Relaxed surfaces of PrNiGe3 (Cmmm)

Miller indices refer to the conventional cell with roughly a = 4.1 Å, b = 21.9 Å, c = 4.2 Å. A slab's termination, or an adsorbate's site, needn't be the most stable one. Unless it was free, the lattice is the bulk crystal's, which may come from another functional.

A (131) slab (24 Ge, 8 Ni and 8 Pr atoms), relaxed in r2SCAN:
40
Lattice="5.8968 0 0 -1.5209 11.7513 0 0 0 24.7201" pbc="T T F"
Ge 4.462 8.461 7.883
Ge 1.571 0.491 8.129
Ge 4.188 0.5 8.23
Ni 2.887 4.454 8.224
Pr -0.118 5.676 8.272
Pr 1.394 9.511 8.304
Ge 2.808 6.718 8.413
Ge 1.25 2.896 8.566
Ge 4.533 2.892 8.602
Ni 4.319 10.66 8.656
Ni -0.016 3.274 10.607
Ge 1.443 7.408 10.598
Ge -0.163 11.136 10.61
Ge 3.004 11.125 10.663
Pr 2.903 4.534 10.954
Pr 4.365 8.351 10.994
Ge 1.512 1.718 11.389
Ge 4.354 1.73 11.378
Ge -0.052 5.478 11.367
Ni 1.416 9.583 11.456
Ni 2.96 2.169 13.264
Ge 0.022 10.022 13.342
Ge 2.864 10.033 13.331
Ge 4.427 6.273 13.353
Pr 0.011 3.4 13.726
Pr 1.473 7.217 13.766
Ge 1.372 0.626 14.057
Ge 4.539 0.615 14.11
Ge 2.933 4.344 14.122
Ni 4.391 8.477 14.114
Ni 0.056 1.091 16.064
Ge -0.157 8.859 16.118
Ge 3.126 8.855 16.154
Ge 1.567 5.033 16.307
Pr 2.982 2.24 16.416
Pr 4.494 6.075 16.448
Ni 1.489 7.297 16.496
Ge 0.187 11.251 16.49
Ge 2.805 11.26 16.591
Ge -0.087 3.291 16.837

A (111) slab (24 Ge, 8 Ni and 8 Pr atoms), relaxed in r2SCAN:
40
Lattice="5.8968 0 0 1.4586 10.9868 0 0 0 26.6167" pbc="T T F"
Pr 2.906 4.079 8.003
Ge 5.961 5.212 8.056
Ni 5.828 2.936 8.182
Ge 4.214 1.487 8.92
Ge 1.574 1.515 8.984
Ge 6.004 10.049 9.11
Ge 2.729 10.073 9.143
Ge 4.36 6.38 9.553
Pr 1.416 7.394 9.855
Ni 4.363 8.675 10.013
Ni 2.977 2.379 10.8
Pr 5.891 3.65 10.883
Ge 2.979 4.701 11.028
Ge 3.03 9.579 11.801
Ge 5.818 9.576 11.758
Ge 1.447 1.052 11.928
Ge 4.467 1.041 11.97
Ge 1.462 5.961 12.626
Pr 4.428 6.955 12.77
Ni 1.467 8.277 12.972
Ni 5.951 1.919 13.645
Pr 2.99 3.241 13.846
Ge 5.956 4.234 13.99
Ge 2.951 9.155 14.647
Ge 5.97 9.143 14.689
Ge 4.388 0.617 14.816
Ge 1.6 0.619 14.859
Ge 4.439 5.495 15.589
Pr 1.526 6.546 15.734
Ni 4.44 7.816 15.817
Ni 3.054 1.521 16.604
Pr 6.002 2.801 16.761
Ge 3.058 3.816 17.064
Ge 1.413 0.147 17.506
Ge 4.688 0.123 17.474
Ge 5.844 8.681 17.632
Ge 3.204 8.709 17.697
Ni 1.589 7.26 18.435
Ge 1.457 4.984 18.561
Pr 4.512 6.116 18.613

A (101) slab (42 Ge, 14 Ni and 14 Pr atoms), relaxed in r2SCAN:
70
Lattice="5.8968 0 0 0 21.7749 0 0 0 24.4047" pbc="T T F"
Ge 4.504 6.114 7.73
Ge 4.504 15.661 7.73
Pr 1.458 7.237 7.838
Pr 1.458 14.538 7.838
Ge 1.292 1.231 8.027
Ge 4.562 1.238 7.988
Ge 1.292 20.544 8.027
Ge 4.562 20.537 7.988
Ni 4.396 8.366 8.159
Ni 4.396 13.409 8.159
Ge 2.919 4.741 9.073
Ge 2.919 17.034 9.073
Ni 2.934 2.399 9.201
Pr 5.865 3.7 9.247
Ge 0.084 9.653 9.244
Ge 2.834 9.659 9.226
Ge 0.084 12.122 9.244
Ge 2.834 12.116 9.226
Pr 5.865 18.075 9.247
Ni 2.934 19.376 9.201
Ge 1.524 1.243 10.739
Ge 4.409 1.245 10.715
Ge 1.516 6.174 10.711
Pr 4.441 7.229 10.729
Pr 4.441 14.545 10.729
Ge 1.516 15.601 10.711
Ge 1.524 20.531 10.739
Ge 4.409 20.53 10.715
Ni 1.499 8.507 10.817
Ni 1.499 13.268 10.817
Ni 0.031 2.341 12.202
Pr 2.98 3.679 12.202
Ge 0.031 4.699 12.202
Ge 0.031 9.666 12.202
Ge 2.98 9.668 12.202
Ge 0.031 12.109 12.202
Ge 2.98 12.106 12.202
Ge 0.031 17.076 12.202
Pr 2.98 18.095 12.202
Ni 0.031 19.434 12.202
Ni 4.46 8.507 13.588
Ni 4.46 13.268 13.588
Ge 1.55 1.245 13.69
Ge 4.435 1.243 13.665
Ge 4.443 6.174 13.694
Pr 1.518 7.229 13.675
Pr 1.518 14.545 13.675
Ge 4.443 15.601 13.694
Ge 1.55 20.53 13.69
Ge 4.435 20.531 13.665
Ni 3.025 2.399 15.204
Pr 0.094 3.7 15.158
Ge 3.125 9.659 15.178
Ge 5.875 9.653 15.16
Ge 3.125 12.116 15.178
Ge 5.875 12.122 15.16
Pr 0.094 18.075 15.158
Ni 3.025 19.376 15.204
Ge 3.04 4.741 15.331
Ge 3.04 17.034 15.331
Ni 1.563 8.366 16.245
Ni 1.563 13.409 16.245
Ge 1.397 1.238 16.417
Ge 4.667 1.231 16.378
Ge 1.397 20.537 16.417
Ge 4.667 20.544 16.378
Pr 4.501 7.237 16.567
Pr 4.501 14.538 16.567
Ge 1.455 6.114 16.674
Ge 1.455 15.661 16.674

A (100) slab (30 Ge, 10 Ni and 10 Pr atoms), relaxed in r2SCAN:
50
Lattice="4.1916 0 0 0 21.7749 0 0 0 23.8552" pbc="T T F"
Pr 0 3.661 7.736
Ge 2.096 6.058 7.681
Ge 2.096 15.717 7.681
Pr 0 18.114 7.736
Ge 2.096 1.27 7.764
Ge 0 9.61 7.815
Ge 0 12.165 7.815
Ge 2.096 20.505 7.764
Ni 2.096 8.445 7.972
Ni 2.096 13.33 7.972
Ge 0 1.229 9.693
Ge 0 20.546 9.693
Ge 2.096 4.714 9.805
Pr 0 7.183 9.801
Pr 0 14.592 9.801
Ge 2.096 17.061 9.805
Ni 2.096 2.373 9.908
Ge 2.096 9.674 9.892
Ge 2.096 12.101 9.892
Ni 2.096 19.402 9.908
Ge 2.096 1.218 11.928
Pr 0 3.616 11.928
Ge 2.096 6.152 11.928
Ni 2.096 8.502 11.928
Ge 0 9.642 11.928
Ge 0 12.133 11.928
Ni 2.096 13.273 11.928
Ge 2.096 15.623 11.928
Pr 0 18.158 11.928
Ge 2.096 20.557 11.928
Ni 2.096 2.373 13.947
Ni 2.096 19.402 13.947
Ge 2.096 9.674 13.964
Ge 2.096 12.101 13.964
Ge 2.096 4.714 14.051
Pr 0 7.183 14.054
Pr 0 14.592 14.054
Ge 2.096 17.061 14.051
Ge 0 1.229 14.162
Ge 0 20.546 14.162
Ni 2.096 8.445 15.883
Ni 2.096 13.33 15.883
Ge 0 9.61 16.04
Ge 0 12.165 16.04
Ge 2.096 1.27 16.091
Pr 0 3.661 16.119
Pr 0 18.114 16.119
Ge 2.096 20.505 16.091
Ge 2.096 6.058 16.174
Ge 2.096 15.717 16.174
